Relaxed structures: P21/m ZrSe3(001) on P21/c TaON(100)

4 cells of ZrSe3(001) on 3 of TaON(100), with [010] along [011]; the film is strained by +0.3% and −4.5% in the plane and +2.4% along its normal. The learned potential PET-MAD placed the film on the substrate, for up to three pairs of terminations. DFT then relaxed up to 6 Å on each side of the interface, with the rest of the substrate held and the rest of the film rigid, and the same atoms of each slab alone.

The interface (48 N, 48 O, 72 Se, 48 Ta and 24 Zr atoms), relaxed in r2SCAN+rVV10:
240
Lattice="5.0313 5.1739 0 -10.0627 5.1739 0 0 0 60.48" pbc="T T F"
O -3.683 2.797 6.611
O 1.349 2.797 6.611
O -8.894 5.383 6.611
O -3.862 5.383 6.611
O 1.169 5.383 6.611
O -3.683 7.971 6.611
Ta -4.674 3.987 7.756
Ta 0.358 3.987 7.756
Ta -7.905 6.575 7.753
Ta -2.874 6.575 7.753
Ta 2.158 6.575 7.753
Ta -4.674 9.161 7.756
N -1.252 2.757 8.346
N -6.296 5.346 8.344
N -1.265 5.346 8.344
N 3.767 5.346 8.344
N -6.283 7.931 8.346
N -1.252 7.931 8.346
N -3.812 2.645 9.099
N 1.22 2.645 9.099
N -8.768 5.233 9.098
N -3.737 5.233 9.098
N 1.295 5.233 9.098
N -3.812 7.819 9.099
Ta -0.277 1.399 9.713
Ta -7.27 3.986 9.711
Ta -2.238 3.986 9.711
Ta 2.793 3.986 9.711
Ta -5.309 6.573 9.713
Ta -0.277 6.573 9.713
O -1.636 2.288 10.839
O -5.911 4.876 10.838
O -0.88 4.875 10.838
O 4.152 4.875 10.838
O -6.667 7.462 10.839
O -1.636 7.462 10.839
O 0.857 1.373 11.492
O -3.372 3.96 11.49
O 1.659 3.96 11.49
O -4.174 6.547 11.492
O 0.858 6.547 11.492
O -3.372 9.134 11.49
Ta -2.74 2.242 12.595
Ta -4.807 4.829 12.595
Ta 0.225 4.829 12.595
Ta -7.772 7.416 12.595
Ta -2.74 7.416 12.595
Ta -4.807 10.003 12.595
N -1.29 0.995 13.327
N -6.257 3.582 13.327
N -1.226 3.582 13.327
N -6.321 6.169 13.327
N -1.29 6.169 13.327
N -6.257 8.756 13.327
N -3.805 3.473 13.886
N 1.226 3.473 13.886
N -8.773 6.06 13.886
N -3.742 6.06 13.886
N 1.29 6.06 13.886
N -3.805 8.647 13.886
Ta -0.225 2.226 14.617
Ta -7.322 4.813 14.617
Ta -2.291 4.813 14.617
Ta 2.74 4.813 14.617
Ta -5.256 7.4 14.617
Ta -0.225 7.4 14.617
O -0.864 0.496 15.741
O -1.652 3.083 15.741
O -5.895 5.67 15.741
O -0.864 5.67 15.741
O -6.683 8.257 15.741
O -1.652 8.257 15.741
O -4.168 2.208 16.359
O 0.864 2.208 16.359
O -8.411 4.795 16.359
O -3.379 4.795 16.359
O 1.652 4.795 16.359
O -4.168 7.382 16.359
Ta 0.225 0.478 17.483
Ta -2.74 3.065 17.483
Ta 2.291 3.065 17.483
Ta -4.807 5.652 17.483
Ta 0.225 5.652 17.483
Ta -2.74 8.239 17.483
N -1.29 1.818 18.215
N -6.257 4.405 18.215
N -1.226 4.405 18.215
N 3.805 4.405 18.215
N -6.321 6.992 18.215
N -1.29 6.992 18.215
N 1.29 1.709 18.774
N -3.805 4.296 18.774
N 1.226 4.296 18.774
N -3.742 6.883 18.774
N 1.29 6.883 18.774
N -3.805 9.47 18.774
Ta -5.256 3.049 19.505
Ta -0.225 3.049 19.505
Ta -7.322 5.636 19.505
Ta -2.291 5.636 19.505
Ta 2.74 5.636 19.505
Ta -5.256 8.223 19.505
O -0.853 1.318 20.616
O -6.693 3.905 20.616
O -1.662 3.905 20.616
O 3.368 3.903 20.615
O -5.885 6.49 20.617
O -0.855 6.492 20.617
O -4.156 3.017 21.259
O 0.876 3.017 21.26
O -8.421 5.605 21.261
O -3.391 5.603 21.26
O 1.639 5.604 21.259
O -4.156 8.192 21.258
Ta 0.266 1.299 22.381
Ta -2.781 3.885 22.38
Ta 2.249 3.885 22.379
Ta -4.767 6.471 22.378
Ta 0.263 6.472 22.378
Ta -2.78 9.06 22.379
N -1.285 2.646 22.992
N -6.26 5.23 22.999
N -1.23 5.229 22.994
N 3.805 5.23 22.983
N -6.319 7.816 22.992
N -1.284 7.819 22.994
N -3.743 2.537 23.742
N 1.291 2.538 23.749
N -8.838 5.125 23.745
N -3.807 5.124 23.745
N 1.222 5.125 23.739
N -3.741 7.711 23.735
Ta -2.165 1.318 24.33
Ta -5.386 3.904 24.347
Ta -0.356 3.907 24.348
Ta -7.19 6.496 24.344
Ta -2.166 6.492 24.334
Ta -5.385 9.077 24.332
O 3.549 4.97 25.438
O -1.067 2.391 25.457
O -6.494 4.985 25.461
O -1.459 4.987 25.461
O -6.074 7.569 25.46
O -1.079 7.575 25.461
Se -4.066 3.784 28.027
Se 0.566 4.037 28.109
Se -3.155 7.871 28.083
Se -1.981 1.443 28.241
Se 2.25 2.391 28.161
Se 4.778 5.019 28.203
Se -5.75 5.399 28.323
Se -1.446 6.269 28.312
Zr 2.674 4.503 29.849
Zr 0.145 1.944 29.854
Zr -6.121 3.239 29.856
Zr -3.598 5.818 29.869
Se -1.732 3.871 30.807
Se -8.024 5.166 30.807
Se 0.794 6.463 30.807
Se -5.494 7.759 30.808
Se -1.101 0.633 31.883
Se 1.413 3.225 31.881
Se -4.86 4.515 31.89
Se -2.353 7.124 31.891
Zr -2.985 2.58 32.833
Zr -0.469 5.167 32.833
Zr -6.758 6.461 32.833
Zr -4.243 9.048 32.833
Se -0.841 3.099 34.509
Se -7.13 4.392 34.509
Se -2.597 4.641 34.538
Se 1.675 5.686 34.509
Se -8.886 5.935 34.538
Se -4.614 6.979 34.509
Se -0.081 7.228 34.538
Se -6.371 8.522 34.538
Se -1.087 0.749 37.842
Se 1.429 3.336 37.842
Se -4.861 4.63 37.842
Se -2.345 7.217 37.842
Se -2.832 2.307 37.862
Se -0.317 4.894 37.862
Se -6.606 6.187 37.862
Se -4.09 8.774 37.862
Zr -0.7 2.818 39.543
Zr -6.99 4.111 39.543
Zr 1.815 5.405 39.543
Zr -4.474 6.698 39.543
Se -2.587 4.758 40.494
Se -8.877 6.052 40.494
Se -0.072 7.345 40.494
Se -6.361 8.639 40.494
Se -1.955 1.523 41.569
Se 0.561 4.11 41.569
Se -5.729 5.404 41.569
Se -3.213 7.991 41.569
Zr -3.844 3.464 42.519
Zr -1.329 6.051 42.519
Zr -7.618 7.345 42.519
Zr -5.102 9.931 42.519
Se 0.317 1.645 44.225
Se -1.7 3.983 44.196
Se 2.833 4.232 44.225
Se -7.99 5.276 44.196
Se -3.456 5.525 44.225
Se 0.815 6.57 44.196
Se -5.474 7.863 44.196
Se -0.941 8.112 44.225
Se -1.946 1.633 47.529
Se -3.692 3.191 47.548
Se 0.569 4.22 47.529
Se -5.72 5.513 47.529
Se -1.176 5.778 47.548
Se -7.465 7.071 47.548
Se -3.204 8.101 47.529
Se -4.949 9.658 47.548
Zr -1.56 3.701 49.229
Zr -7.849 4.995 49.229
Zr 0.956 6.288 49.229
Zr -5.333 7.582 49.229
Se 0.328 1.761 50.188
Se 2.843 4.348 50.188
Se -3.446 5.641 50.188
Se -0.93 8.228 50.188
Se -2.817 2.408 51.243
Se -0.302 4.995 51.243
Se -6.591 6.288 51.243
Se -4.075 8.875 51.243
Zr 1.582 3.055 52.212
Zr -4.707 4.349 52.212
Zr 4.098 5.642 52.212
Zr -2.191 6.936 52.212
Se -0.514 2.577 53.893
Se -6.803 3.871 53.893
Se -2.597 4.83 53.885
Se 2.001 5.164 53.893
Se -8.887 6.123 53.885
Se -4.288 6.457 53.893
Se -0.082 7.417 53.885
Se -6.371 8.71 53.885

The strained slab of P21/m ZrSe3(001) alone (72 Se and 24 Zr atoms), relaxed in r2SCAN+rVV10:
96
Lattice="5.0313 5.1739 0 -10.0627 5.1739 0 0 0 40.32" pbc="T T F"
Se -1.948 1.438 7.307
Se 2.268 2.401 7.308
Se -4.021 3.693 7.309
Se 0.568 4.025 7.306
Se 4.783 4.988 7.309
Se -5.721 5.318 7.307
Se -1.506 6.281 7.309
Se -3.205 7.905 7.306
Zr 0.16 1.92 8.983
Zr -6.129 3.213 8.983
Zr 2.676 4.507 8.983
Zr -3.613 5.8 8.983
Se -1.728 3.86 9.935
Se -8.017 5.154 9.935
Se 0.788 6.447 9.935
Se -5.501 7.74 9.935
Se -1.098 0.626 11.012
Se 1.418 3.213 11.012
Se -4.871 4.506 11.012
Se -2.356 7.093 11.012
Zr -2.986 2.566 11.96
Zr -0.47 5.153 11.96
Zr -6.759 6.446 11.96
Zr -4.244 9.033 11.96
Se -0.842 3.085 13.637
Se -7.131 4.378 13.637
Se 1.674 5.671 13.637
Se -4.615 6.965 13.637
Se -2.598 4.627 13.666
Se -8.887 5.92 13.666
Se -0.083 7.214 13.666
Se -6.372 8.507 13.666
Se -1.088 0.735 16.97
Se -2.833 2.292 16.989
Se 1.428 3.322 16.97
Se -4.862 4.615 16.97
Se -0.318 4.879 16.989
Se -6.607 6.173 16.989
Se -2.346 7.202 16.97
Se -4.091 8.76 16.989
Zr -0.701 2.803 18.671
Zr -6.991 4.097 18.671
Zr 1.814 5.39 18.671
Zr -4.475 6.684 18.671
Se -2.588 4.744 19.621
Se -8.878 6.037 19.621
Se -0.073 7.331 19.621
Se -6.362 8.624 19.621
Se -1.956 1.509 20.696
Se 0.56 4.096 20.696
Se -5.73 5.389 20.696
Se -3.214 7.976 20.696
Zr -3.845 3.45 21.647
Zr -1.33 6.037 21.647
Zr -7.619 7.33 21.647
Zr -5.103 9.917 21.647
Se -1.701 3.968 23.323
Se -7.99 5.262 23.323
Se 0.814 6.555 23.323
Se -5.475 7.849 23.323
Se 0.316 1.63 23.352
Se 2.832 4.217 23.352
Se -3.458 5.511 23.352
Se -0.942 8.098 23.352
Se -1.947 1.619 26.656
Se -3.693 3.176 26.676
Se 0.568 4.205 26.656
Se -5.721 5.499 26.656
Se -1.177 5.763 26.676
Se -7.466 7.057 26.676
Se -3.205 8.086 26.656
Se -4.95 9.644 26.676
Zr -1.561 3.687 28.357
Zr -7.85 4.98 28.357
Zr 0.955 6.274 28.357
Zr -5.334 7.567 28.357
Se 0.326 1.746 29.316
Se 2.842 4.333 29.316
Se -3.447 5.627 29.316
Se -0.931 8.214 29.316
Se -2.818 2.393 30.371
Se -0.303 4.98 30.371
Se -6.592 6.274 30.371
Se -4.076 8.861 30.371
Zr 1.581 3.041 31.34
Zr -4.708 4.334 31.34
Zr 4.097 5.628 31.34
Zr -2.192 6.921 31.34
Se -0.515 2.562 33.021
Se -6.804 3.856 33.021
Se -2.599 4.815 33.013
Se 2 5.149 33.021
Se -8.888 6.109 33.013
Se -4.289 6.443 33.021
Se -0.083 7.402 33.013
Se -6.372 8.695 33.013
